Relaxed crystal structures

Zn2SnSiP4 (I-4), relaxed in r2SCAN:
{"group": "I-4", "cell": {"a": 5.512, "c": 10.9}, "sites": [["Zn", "2a", 0, 0, 0], ["Zn", "2c", 0, 0.5, 0.25], ["Sn", "2b", 0, 0, 0.5], ["Si", "2d", 0, 0.5, 0.75], ["P", "8g", 0.2284, 0.2482, 0.8667]]}

Cu2ZnSiS4 (I-4), relaxed in r2SCAN:
{"group": "I-4", "cell": {"a": 5.263, "c": 10.351}, "sites": [["Cu", "2a", 0, 0, 0], ["Cu", "2c", 0, 0.5, 0.25], ["Si", "2b", 0, 0, 0.5], ["Zn", "2d", 0, 0.5, 0.75], ["S", "8g", 0.2667, 0.2599, 0.8809]]}

Rb2ZnSiH6 (P63mc), relaxed in r2SCAN:
{"group": "P6_3mc", "cell": {"a": 5.842, "c": 13.952}, "sites": [["Rb", "2a", 0, 0, 0.26], ["Rb", "2b", "1/3", "2/3", 0.9697], ["Zn", "2b", "1/3", "2/3", 0.3594], ["Si", "2b", "1/3", "2/3", 0.5347], ["H", "6c", 0.4852, 0.5148, 0.3234], ["H", "6c", 0.2018, 0.7982, 0.5872]]}

Rb2ZnSiH6 (R-3m), relaxed in r2SCAN:
{"group": "R-3m", "cell": {"a": 6.025, "c": 37.196}, "sites": [["Rb", "6c", 0, 0, 0.1377], ["Rb", "6c", 0, 0, 0.3957], ["Zn", "6c", 0, 0, 0.2283], ["Si", "6c", 0, 0, 0.2928], ["H", "18h", 0.1463, 0.8537, 0.2129], ["H", "18h", 0.8724, 0.1276, 0.312]]}

Rb2MgZn2Si2H12 (R-3m), relaxed in r2SCAN:
{"group": "R-3m", "cell": {"a": 5.566, "c": 35.468}, "sites": [["Rb", "6c", 0, 0, 0.1014], ["Mg", "3b", 0, 0, 0.5], ["Zn", "6c", 0, 0, 0.2138], ["Si", "6c", 0, 0, 0.2816], ["H", "18h", 0.1615, 0.8385, 0.1975], ["H", "18h", 0.8592, 0.1408, 0.2997]]}

Zn4Be3Si3O12 (P-43n), relaxed in r2SCAN:
{"group": "P-43n", "cell": {"a": 7.846}, "sites": [["Zn", "8e", 0.14, 0.14, 0.14], ["Be", "6d", 0.25, 0, 0.5], ["Si", "6c", 0.25, 0.5, 0], ["O", "24i", 0.1323, 0.132, 0.3922]]}

ZnBeSiO4 (R3c), relaxed in r2SCAN:
{"group": "R3c", "cell": {"a": 11.909, "c": 14.369}, "sites": [["Zn", "18b", 0.3087, 0.1539, 0.94], ["Be", "18b", -0.0025, 0.7525, 0.266], ["Si", "18b", -0.0032, 0.2443, 0.2658], ["O", "18b", 0.904, 0.8044, 0.2487], ["O", "18b", 0.8143, 0.6268, 0.0634], ["O", "18b", 0.9946, 0.2811, 0.8773], ["O", "18b", 0.2844, 0.2794, 0.8769]]}

Li7Zn4InSi4S16 (P2), relaxed in r2SCAN:
{"group": "P2", "cell": {"a": 8.181, "b": 10.208, "c": 7.791, "beta": 89.84}, "sites": [["In", "1a", 0, 0.0271, 0], ["Zn", "1c", 0.5, 0.9936, 0], ["Li", "1b", 0, 0.0009, 0.5], ["Zn", "1d", 0.5, 0.0045, 0.5], ["Li", "1a", 0, 0.5009, 0], ["Li", "1d", 0.5, 0.5143, 0.5], ["Zn", "1c", 0.5, 0.5007, 0], ["Zn", "1b", 0, 0.4956, 0.5], ["Li", "2e", 0.2503, 0.2646, 0.7428], ["Li", "2e", 0.2439, 0.7414, 0.252], ["Si", "2e", 0.274, 0.2588, 0.2546], ["Si", "2e", 0.2436, 0.7396, 0.745], ["S", "2e", 0.3005, 0.1548, 0.0226], ["S", "2e", 0.2633, 0.13, 0.4725], ["S", "2e", 0.044, 0.3634, 0.2537], ["S", "2e", 0.4804, 0.3856, 0.2585], ["S", "2e", 0.2473, 0.6171, 0.5232], ["S", "2e", 0.2582, 0.625, 0.9739], ["S", "2e", 0.0283, 0.8459, 0.7347], ["S", "2e", 0.4668, 0.8647, 0.7456]]}

Rb2CaZn2Si2H10 (P-1), relaxed in r2SCAN:
{"group": "P-1", "cell": {"a": 5.919, "b": 5.769, "c": 10.193, "alpha": 76.38, "beta": 98.62, "gamma": 120.09}, "sites": [["Ca", "1a", 0, 0, 0], ["Rb", "2i", 0.6974, 0.241, 0.2561], ["Zn", "2i", 0.3519, 0.5883, 0.1818], ["Si", "2i", 0.3453, 0.536, 0.4242], ["H", "2i", 0.2167, 0.2833, 0.1443], ["H", "2i", 0.6586, 0.7592, 0.1367], ["H", "2i", 0.1903, 0.7452, 0.1004], ["H", "2i", 0.3649, 0.784, 0.4621], ["H", "2i", 0.0894, 0.3193, 0.4865]]}

Rb2MgZn2Si2H10 (P-1), relaxed in r2SCANh:
{"group": "P-1", "cell": {"a": 5.716, "b": 5.591, "c": 9.901, "alpha": 77.28, "beta": 98.31, "gamma": 120.8}, "sites": [["Mg", "1a", 0, 0, 0], ["Rb", "2i", 0.6844, 0.2549, 0.2361], ["Zn", "2i", 0.3461, 0.6027, 0.1699], ["Si", "2i", 0.3428, 0.534, 0.4203], ["H", "2i", 0.1826, 0.291, 0.1177], ["H", "2i", 0.6626, 0.782, 0.1129], ["H", "2i", 0.1801, 0.7801, 0.1042], ["H", "2i", 0.356, 0.7863, 0.4595], ["H", "2i", 0.0729, 0.3023, 0.4767]]}

Rb2MgZn2Si2H10 (P-1), relaxed in r2SCAN:
{"group": "P-1", "cell": {"a": 5.717, "b": 5.591, "c": 9.894, "alpha": 77.3, "beta": 98.28, "gamma": 120.79}, "sites": [["Mg", "1a", 0, 0, 0], ["Rb", "2i", 0.6847, 0.2551, 0.2357], ["Zn", "2i", 0.3463, 0.6025, 0.1702], ["Si", "2i", 0.3429, 0.5342, 0.4202], ["H", "2i", 0.1829, 0.2919, 0.1176], ["H", "2i", 0.6617, 0.7818, 0.1127], ["H", "2i", 0.1809, 0.7797, 0.1045], ["H", "2i", 0.3552, 0.7865, 0.4593], ["H", "2i", 0.0725, 0.3022, 0.4767]]}

Rb2MgZn2Si2H10 (C2/c), relaxed in r2SCAN:
{"group": "C2/c", "cell": {"a": 9.606, "b": 5.715, "c": 19.609, "beta": 99.83}, "sites": [["Mg", "4e", 0, 0.1252, 0.25], ["Rb", "8f", 0.8722, 0.6206, 0.368], ["Zn", "8f", 0.6985, 0.1253, 0.3351], ["Si", "8f", 0.7328, 0.0964, 0.4599], ["H", "8f", 0.8538, 0.1261, 0.3087], ["H", "8f", 0.609, 0.3639, 0.3049], ["H", "8f", 0.6098, 0.886, 0.3038], ["H", "8f", 0.607, 0.9713, 0.4795], ["H", "8f", 0.8492, 0.9281, 0.4876]]}

Rb2MgZn2Si2H10 (C2/m), relaxed in r2SCAN:
{"group": "C2/m", "cell": {"a": 9.931, "b": 5.616, "c": 10.204, "beta": 104}, "sites": [["Mg", "2a", 0, 0, 0], ["Rb", "4i", 0.7165, 0, 0.2158], ["Zn", "4i", 0.3776, 0, 0.167], ["Si", "4i", 0.4028, 0, 0.4081], ["H", "4i", 0.2042, 0, 0.1013], ["H", "8j", 0.4444, 0.2403, 0.1098], ["H", "8j", 0.3192, 0.2044, 0.4414]]}

Rb2MgZn2Si2H10 (P-1), relaxed in r2SCAN:
{"group": "P-1", "cell": {"a": 6.879, "b": 6.189, "c": 10.323, "alpha": 103.22, "beta": 68.36, "gamma": 132.64}, "sites": [["Mg", "1a", 0, 0, 0], ["Rb", "2i", 0.6509, 0.3643, 0.2339], ["Zn", "2i", 1.0118, 1.1569, 0.2347], ["Si", "2i", 1.0367, 0.3337, 0.4576], ["H", "2i", 0.1283, 0.373, 0.0986], ["H", "2i", 0.7126, 0.88, 0.1961], ["H", "2i", 0.1643, 1.019, 0.1361], ["H", "2i", 0.8442, 0.0978, 0.5701], ["H", "2i", 0.3125, 0.4866, 0.4756]]}
